Relaxed structures from a DFT study of Ti(C2H5)Cl3 adsorbed on Al-terminated Al3Ti(110)

They can include metastable forms and reference structures, such as a clean host or a free molecule. Learned potentials proposed many of the starting structures, and made any amorphous part.

A slab (Al66C2Cl3H5Ti19), relaxed in rev-vdW-DF2 with the first 48 atoms held:
95
Lattice="10.842 0 0 -2.7105 12.9145 0 0 0 25" pbc="T T F"
Al 1.355 2.152 6
Al 4.066 2.152 6
Al 6.776 2.152 6
Al 9.487 2.152 6
Al -1.355 6.457 6
Al 1.355 6.457 6
Al 4.066 6.457 6
Al 6.776 6.457 6
Al -1.355 10.762 6
Al 1.355 10.762 6
Al 4.066 10.762 6
Al 6.776 10.762 6
Al 0 0 7.355
Ti 2.711 0 7.355
Al 5.421 0 7.355
Ti 8.132 0 7.355
Ti 0 4.305 7.355
Al 2.71 4.305 7.355
Ti 5.421 4.305 7.355
Al 8.132 4.305 7.355
Al 0 8.61 7.355
Ti 2.711 8.61 7.355
Al 5.421 8.61 7.355
Ti 8.131 8.61 7.355
Al 1.355 2.152 8.71
Al 4.066 2.152 8.71
Al 6.776 2.152 8.71
Al 9.487 2.152 8.71
Al -1.355 6.457 8.71
Al 1.355 6.457 8.71
Al 4.066 6.457 8.71
Al 6.776 6.457 8.71
Al -1.355 10.762 8.71
Al 1.355 10.762 8.71
Al 4.066 10.762 8.71
Al 6.776 10.762 8.71
Ti 0 0 10.066
Al 2.711 0 10.066
Ti 5.421 0 10.066
Al 8.132 0 10.066
Al 0 4.305 10.066
Ti 2.71 4.305 10.066
Al 5.421 4.305 10.066
Ti 8.132 4.305 10.066
Ti 0 8.61 10.066
Al 2.711 8.61 10.066
Ti 5.421 8.61 10.066
Al 8.131 8.61 10.066
Al 6.774 2.145 11.411
Al 1.355 2.16 11.409
Al 4.063 2.155 11.414
Al 9.487 2.153 11.411
Al 1.357 6.462 11.436
Al 4.073 6.462 11.388
Al 6.781 6.457 11.368
Al 9.486 6.453 11.37
Al -1.358 10.762 11.366
Al 1.351 10.756 11.395
Al 4.068 10.759 11.41
Al 6.78 10.765 11.377
Ti -0.004 4.331 12.786
Ti 5.428 4.32 12.773
Ti 2.718 8.608 12.836
Ti 8.134 8.609 12.763
Ti -0.005 12.899 12.78
Ti 5.425 12.893 12.784
Al 8.133 4.267 12.945
Al -0.009 8.609 12.901
Al 5.437 8.615 12.92
Al -0.001 0.035 12.951
Al 2.705 4.354 13.015
Al 2.711 12.877 13.02
Al 6.82 6.444 13.996
Al 9.463 6.443 13.992
Al -1.393 10.776 13.996
Al 6.804 10.773 14.011
Al 6.772 2.148 14.068
Al 1.362 2.159 14.064
Al 4.067 2.155 14.067
Al 9.488 2.152 14.07
Al 4.124 6.437 14.099
Al 1.311 10.757 14.111
Al 1.327 6.511 14.221
Al 4.098 10.755 14.155
Ti 2.675 8.517 15.572
H 0.625 4.699 16.346
C 1.181 6.821 16.354
Cl 4.33 6.945 16.402
H 0.138 7.176 16.435
Cl 0.958 10.045 16.358
Cl 4.211 10.248 16.435
H 2.322 4.989 16.784
C 1.299 5.381 16.887
H 1.722 7.459 17.099
H 1.027 5.338 17.954

A slab (Al66C2Cl3H5Ti19), relaxed in rev-vdW-DF2 with the first 48 atoms held:
95
Lattice="10.842 0 0 -2.7105 12.9145 0 0 0 25" pbc="T T F"
Al 1.355 2.152 6
Al 4.066 2.152 6
Al 6.776 2.152 6
Al 9.487 2.152 6
Al -1.355 6.457 6
Al 1.355 6.457 6
Al 4.066 6.457 6
Al 6.776 6.457 6
Al -1.355 10.762 6
Al 1.355 10.762 6
Al 4.066 10.762 6
Al 6.776 10.762 6
Al 0 0 7.355
Ti 2.711 0 7.355
Al 5.421 0 7.355
Ti 8.132 0 7.355
Ti 0 4.305 7.355
Al 2.71 4.305 7.355
Ti 5.421 4.305 7.355
Al 8.132 4.305 7.355
Al 0 8.61 7.355
Ti 2.711 8.61 7.355
Al 5.421 8.61 7.355
Ti 8.131 8.61 7.355
Al 1.355 2.152 8.71
Al 4.066 2.152 8.71
Al 6.776 2.152 8.71
Al 9.487 2.152 8.71
Al -1.355 6.457 8.71
Al 1.355 6.457 8.71
Al 4.066 6.457 8.71
Al 6.776 6.457 8.71
Al -1.355 10.762 8.71
Al 1.355 10.762 8.71
Al 4.066 10.762 8.71
Al 6.776 10.762 8.71
Ti 0 0 10.066
Al 2.711 0 10.066
Ti 5.421 0 10.066
Al 8.132 0 10.066
Al 0 4.305 10.066
Ti 2.71 4.305 10.066
Al 5.421 4.305 10.066
Ti 8.132 4.305 10.066
Ti 0 8.61 10.066
Al 2.711 8.61 10.066
Ti 5.421 8.61 10.066
Al 8.131 8.61 10.066
Al 6.777 2.148 11.358
Al 1.363 2.157 11.384
Al 4.071 2.152 11.366
Al 9.489 2.155 11.44
Al 1.357 6.453 11.409
Al 4.069 6.461 11.376
Al 6.774 6.459 11.368
Al 9.482 6.451 11.398
Al -1.358 10.764 11.413
Al 1.352 10.754 11.411
Al 4.065 10.763 11.411
Al 6.775 10.77 11.412
Ti 2.716 0.014 12.771
Ti 8.127 0.024 12.784
Ti 0.004 4.298 12.839
Ti 5.421 4.305 12.759
Ti 2.715 8.587 12.785
Ti 8.126 8.594 12.782
Al 2.724 4.31 12.915
Al 8.121 4.298 12.917
Al 2.712 12.872 12.95
Al -0.006 0.047 13.009
Al 0 8.569 13.021
Al 5.421 8.644 12.952
Al 4.107 2.139 13.99
Al 6.749 2.138 13.973
Al 4.095 6.466 14.009
Al 6.74 6.471 13.997
Al 1.409 2.132 14.091
Al 9.441 6.449 14.114
Al -1.354 10.763 14.066
Al 1.35 10.754 14.069
Al 4.066 10.761 14.072
Al 6.78 10.773 14.068
Al 9.448 2.185 14.242
Al 1.387 6.45 14.152
Ti -0.038 4.214 15.57
C 9.362 2.446 16.383
Cl 1.64 2.628 16.384
Cl 9.098 5.716 16.377
Cl 1.508 5.933 16.431
H 7.324 1.665 16.535
H 7.403 3.451 16.53
H 9.762 1.432 16.575
C 7.91 2.537 16.875
H 9.972 3.052 17.098
H 7.862 2.533 17.977

A slab (Al66C2Cl3H5Ti19), relaxed in rev-vdW-DF2 with the first 48 atoms held:
95
Lattice="10.842 0 0 -2.7105 12.9145 0 0 0 25" pbc="T T F"
Al 1.355 2.152 6
Al 4.066 2.152 6
Al 6.776 2.152 6
Al 9.487 2.152 6
Al -1.355 6.457 6
Al 1.355 6.457 6
Al 4.066 6.457 6
Al 6.776 6.457 6
Al -1.355 10.762 6
Al 1.355 10.762 6
Al 4.066 10.762 6
Al 6.776 10.762 6
Al 0 0 7.355
Ti 2.711 0 7.355
Al 5.421 0 7.355
Ti 8.132 0 7.355
Ti 0 4.305 7.355
Al 2.71 4.305 7.355
Ti 5.421 4.305 7.355
Al 8.132 4.305 7.355
Al 0 8.61 7.355
Ti 2.711 8.61 7.355
Al 5.421 8.61 7.355
Ti 8.131 8.61 7.355
Al 1.355 2.152 8.71
Al 4.066 2.152 8.71
Al 6.776 2.152 8.71
Al 9.487 2.152 8.71
Al -1.355 6.457 8.71
Al 1.355 6.457 8.71
Al 4.066 6.457 8.71
Al 6.776 6.457 8.71
Al -1.355 10.762 8.71
Al 1.355 10.762 8.71
Al 4.066 10.762 8.71
Al 6.776 10.762 8.71
Ti 0 0 10.066
Al 2.711 0 10.066
Ti 5.421 0 10.066
Al 8.132 0 10.066
Al 0 4.305 10.066
Ti 2.71 4.305 10.066
Al 5.421 4.305 10.066
Ti 8.132 4.305 10.066
Ti 0 8.61 10.066
Al 2.711 8.61 10.066
Ti 5.421 8.61 10.066
Al 8.131 8.61 10.066
Al 6.776 2.145 11.41
Al 1.356 2.161 11.412
Al 4.065 2.153 11.413
Al 9.487 2.153 11.412
Al -1.355 6.452 11.375
Al 1.358 6.462 11.429
Al 4.068 6.464 11.39
Al 6.781 6.457 11.364
Al -1.359 10.762 11.364
Al 1.353 10.754 11.395
Al 4.065 10.758 11.421
Al 6.777 10.766 11.379
Ti 0.002 4.336 12.796
Ti 5.43 4.318 12.771
Ti 2.708 8.606 12.832
Ti 8.132 8.609 12.762
Ti -0.006 12.9 12.777
Ti 5.424 12.89 12.788
Al 8.136 4.269 12.946
Al -0.018 8.618 12.898
Al 5.434 8.613 12.918
Al -0.003 0.037 12.952
Al 2.71 4.352 13.015
Al 2.712 12.87 13.025
Al 6.822 6.445 13.99
Al 9.468 6.444 13.999
Al -1.399 10.777 13.992
Al 6.798 10.771 14.014
Al 6.772 2.146 14.067
Al 1.363 2.16 14.068
Al 4.068 2.153 14.066
Al 9.488 2.153 14.073
Al 4.119 6.445 14.091
Al 1.314 10.757 14.104
Al 1.339 6.524 14.185
Al 4.095 10.727 14.18
Ti 2.63 8.514 15.635
H 0.089 7.336 16.305
Cl 0.936 10.168 16.343
H 1.12 5.892 16.415
Cl 4.321 6.866 16.366
C 1.13 6.998 16.424
Cl 4.215 10.225 16.477
C 1.664 7.455 17.795
H 2.392 8.308 17.781
H 2.197 6.649 18.311
H 0.844 7.831 18.423
